Relaxed surfaces of Fe2Co3 (I4/mmm)

Miller indices refer to the conventional cell with roughly a = 2.8 Å, c = 14.2 Å. A slab's termination, or an adsorbate's site, needn't be the most stable one. Unless it was free, the lattice is the bulk crystal's, which may come from another functional.

A (105) slab with Co10 beyond the crystal's formula (Co22Fe8, net moment 64.8 μB), relaxed in r2SCAN:
30
Lattice="2.8263 0 0 -1.4131 9.9979 0 0 0 24.1574" pbc="T T F"
Co 1.413 3.996 7.097
Co 1.413 8.006 7.111
Co 0 1.983 7.161
Co 0 6.01 7.164
Co 0 9.996 7.167
Fe 0 3.988 9.029
Co 0 0 9.062
Co 1.413 2.005 9.105
Co 1.413 5.993 9.09
Fe 0 8.001 9.056
Co 1.413 0.011 11.077
Fe 0 1.998 11.088
Co 1.413 4.004 11.073
Fe 0 6.012 11.085
Co 1.413 7.991 11.074
Fe 0 0.002 13.073
Co 1.413 2.01 13.085
Fe 0 4.016 13.069
Co 1.413 6.004 13.081
Co 0 8.021 13.084
Co 1.413 0.022 15.067
Fe 0 2.027 15.129
Co 1.413 4.009 15.053
Co 0 6.014 15.096
Fe 1.413 8.011 15.101
Co 0 0.004 16.993
Co 0 4.031 16.997
Co 1.413 6.016 16.991
Co 0 8.007 17.047
Co 1.413 2.019 17.061

A (105) slab with Co15 beyond the crystal's formula (Co42Fe18, net moment 130.7 μB), relaxed in r2SCAN:
60
Lattice="5.6525 0 0 -1.4131 9.9979 0 0 0 24.1574" pbc="T T F"
Fe 4.24 0.003 7.066
Co 1.416 4.004 7.102
Co 4.238 3.973 7.098
Co 1.392 7.993 7.126
Co 4.261 7.991 7.126
Co 0.01 1.992 7.173
Co 2.817 1.992 7.172
Co -0.003 5.979 7.164
Co 2.829 6.007 7.164
Co 0.001 9.995 7.162
Fe 0.001 3.997 9.035
Fe 2.826 3.998 9.037
Fe 2.827 8.003 9.049
Co 1.414 1.999 9.101
Co 4.24 2.008 9.089
Co 1.414 5.998 9.094
Co 4.24 5.996 9.094
Fe 0 8.01 9.065
Co 1.427 9.993 9.059
Co 4.226 9.993 9.059
Co 1.414 0.012 11.08
Co 4.239 0.012 11.075
Fe 0 1.997 11.085
Fe 2.827 1.997 11.086
Co 1.413 4.004 11.074
Co 4.24 4.003 11.073
Fe 0 6.015 11.09
Fe 2.827 6.014 11.091
Co 1.414 7.994 11.073
Co 4.239 7.995 11.072
Fe 0 -0.001 13.067
Fe 2.826 0 13.067
Co 1.413 2.011 13.084
Co 4.24 2.011 13.084
Fe 0 4.017 13.072
Fe 2.826 4.017 13.072
Co 1.413 6.003 13.082
Co 4.239 6.002 13.077
Co 0.001 8.017 13.085
Co 2.825 8.018 13.084
Co 1.413 0.018 15.063
Co 4.239 0.017 15.063
Fe -0.001 2.017 15.122
Fe 2.827 2.016 15.121
Co 1.413 4.006 15.068
Co 4.239 4.015 15.056
Co 0.013 6.019 15.098
Co 2.812 6.019 15.098
Fe 1.413 8.009 15.109
Fe 4.239 8.002 15.092
Co 0.003 0.035 16.993
Co 2.823 0.008 16.993
Co -0.01 4.022 16.984
Co 2.835 4.022 16.985
Co 4.239 6.017 16.995
Co -0.022 8.021 17.031
Co 2.848 8.019 17.032
Co 1.415 2.041 17.059
Co 4.236 2.01 17.056
Fe 1.412 6.012 17.091

A (105) slab with Co5 beyond the crystal's formula (Co20Fe10, net moment 66.3 μB), relaxed in r2SCAN:
30
Lattice="2.8263 0 0 -1.4131 9.9979 0 0 0 24.1574" pbc="T T F"
Co 1.413 3.988 7.098
Co 1.413 7.977 7.148
Fe 0 9.981 7.06
Co 0 2.011 7.183
Co 0 5.986 7.162
Fe 0 4.002 9.036
Co 1.413 9.995 9.048
Co 1.413 1.999 9.092
Co 1.413 5.999 9.098
Fe 0 8.008 9.062
Co 1.413 0.013 11.071
Fe 0 1.998 11.085
Co 1.413 4.003 11.074
Fe 0 6.014 11.096
Co 1.413 7.998 11.075
Fe 0 0 13.062
Co 1.413 2.011 13.083
Fe 0 4.016 13.073
Co 1.413 6.001 13.086
Co 0 8.014 13.082
Co 1.413 0.015 15.06
Fe 0 2.012 15.122
Co 1.413 4.016 15.065
Co 0 6.017 15.109
Fe 1.413 8.004 15.095
Co 0 0.028 16.996
Co 0 4.003 16.975
Co 0 8.036 17.009
Co 1.413 2.026 17.059
Fe 1.413 6.031 17.098

A (105) slab with Co5 beyond the crystal's formula (Co38Fe22, net moment 134.2 μB), relaxed in r2SCAN:
60
Lattice="5.6525 0 0 -1.4131 9.9979 0 0 0 24.1574" pbc="T T F"
Fe 1.416 0.008 7.064
Co 1.396 3.992 7.108
Co 4.258 3.995 7.11
Fe 2.827 6.003 7.072
Co 1.382 7.979 7.148
Co 4.272 7.983 7.149
Fe 2.824 9.972 7.059
Co -0.002 2.003 7.183
Co 2.829 2.027 7.178
Co 0 5.987 7.152
Fe 0.001 4.002 9.048
Fe 2.827 3.994 9.042
Co -1.412 9.996 9.049
Co 1.413 9.996 9.048
Co 1.414 2.001 9.093
Co 4.239 1.998 9.093
Co 1.427 6 9.081
Co 4.227 6 9.081
Fe 0 8.008 9.076
Fe 2.827 8.018 9.061
Co 1.413 0.014 11.077
Co 4.24 0.014 11.078
Fe 0 1.997 11.084
Fe 2.826 1.996 11.087
Co 1.413 4.004 11.074
Co 4.24 4.004 11.074
Fe 0 6.015 11.09
Fe 2.827 6.015 11.088
Co 1.414 7.997 11.073
Co 4.238 7.997 11.072
Co 1.413 2.01 13.083
Co 4.239 2.01 13.083
Fe 0 4.017 13.073
Fe 2.827 4.018 13.07
Co 1.413 6 13.079
Co 4.24 6 13.081
Co 0.001 8.015 13.085
Co 2.825 8.015 13.084
Fe -1.413 9.997 13.067
Fe 1.413 9.997 13.07
Co 1.426 0.014 15.076
Co 4.226 0.014 15.076
Fe -0.001 2.012 15.109
Fe 2.826 2.02 15.116
Co 1.414 4.016 15.064
Co 4.238 4.013 15.064
Co -0.001 6.016 15.109
Co 2.827 6.016 15.109
Fe 1.412 7.994 15.096
Fe 4.239 8.004 15.082
Co 0 0.028 17.005
Co 1.395 2.02 17.047
Co 4.257 2.022 17.049
Co 0.002 4.011 16.974
Co 2.823 3.987 16.98
Co -0.033 8.029 17.009
Co 2.858 8.033 17.009
Fe 2.826 0.011 17.085
Fe 1.416 6.04 17.098
Fe 4.236 6.006 17.093

A (105) slab with CoFe4 beyond the crystal's formula (Co16Fe14, net moment 69.9 μB), relaxed in r2SCAN:
30
Lattice="2.8263 0 0 -1.4131 9.9979 0 0 0 24.1574" pbc="T T F"
Fe 0 2.049 7.069
Fe 0 6.005 7.075
Co 1.413 7.983 7.149
Fe 0 9.961 7.095
Co 1.413 4.012 7.152
Co 0 0.005 9.054
Co 1.413 2.003 9.063
Fe 0 4.001 9.069
Co 1.413 6.001 9.081
Fe 0 8.008 9.076
Co 1.413 0.018 11.074
Fe 0 1.995 11.071
Co 1.413 4.003 11.084
Fe 0 6.017 11.092
Co 1.413 7.996 11.074
Co 1.413 2.011 13.073
Fe 0 4.019 13.087
Co 1.413 5.997 13.084
Co 0 8.016 13.083
Fe 1.413 9.995 13.066
Co 1.413 0.013 15.077
Fe 0 2.013 15.089
Co 1.413 4.011 15.095
Co 0 6.009 15.103
Fe 1.413 8.004 15.082
Co 1.413 2.003 17.005
Co 0 8.029 17.009
Fe 0 0.009 17.082
Fe 0 3.965 17.089
Fe 1.413 6.051 17.062
